Relaxed surfaces of PbTcO3 (I4/mcm)

Miller indices refer to the conventional cell with roughly a = 5.6 Å, c = 8.0 Å. A slab's termination, or an adsorbate's site, needn't be the most stable one. Unless it was free, the lattice is the bulk crystal's, which may come from another functional.

A (114) slab (30 O, 10 Pb and 10 Tc atoms, net moment 2 μB), relaxed in r2SCAN with the first 16 atoms held:
50
Lattice="7.9319 0 0 3.966 8.8885 0 0 0 23.3888" pbc="T T F"
O 5.949 8.619 8.81
Pb 1.983 2.675 9.568
Pb 5.949 2.675 9.568
O 3.664 7.119 9.568
O 8.234 7.119 9.568
O 5.949 5.619 10.327
O 3.966 0.905 10.463
O 7.932 0.905 10.463
Tc 3.966 5.349 10.463
Tc 7.932 5.349 10.463
O 9.915 5.08 10.6
O 4.268 3.58 11.358
O 7.63 3.58 11.358
Pb 5.949 8.024 11.358
Pb 9.915 8.024 11.358
O 1.983 2.08 12.117
O 7.705 4.047 5.426
Pb 5.725 0.849 6.168
O 1.986 3.737 6.928
Tc 7.898 3.457 6.978
O 3.948 7.831 6.979
O 8.002 7.784 6.964
O 5.879 2.98 7.139
O 3.768 1.467 7.323
Tc 3.747 3.356 7.342
Pb 5.877 6.599 7.352
O 8.244 1.738 7.678
Pb 9.908 6.448 7.721
O 5.951 0.198 8.39
O 4.169 4.735 8.547
Tc 7.897 8.82 8.622
Tc 3.985 8.857 8.641
O 7.834 4.373 8.661
O 8.014 6.344 12.217
Tc 3.937 1.816 12.282
Tc 7.969 1.869 12.292
O 3.843 5.955 12.402
O 5.954 1.609 12.523
O 3.765 0.052 13.165
Pb 5.905 4.234 13.183
O 0.265 0.323 13.594
Pb 2.007 4.052 13.616
Tc 4.088 7.347 13.617
O 10.051 7.687 13.815
O 3.987 2.842 13.956
O 7.862 2.871 13.97
O 5.971 6.97 13.982
Tc 7.851 7.189 13.969
Pb 6.122 0.967 14.735
O 8.344 6.556 15.459
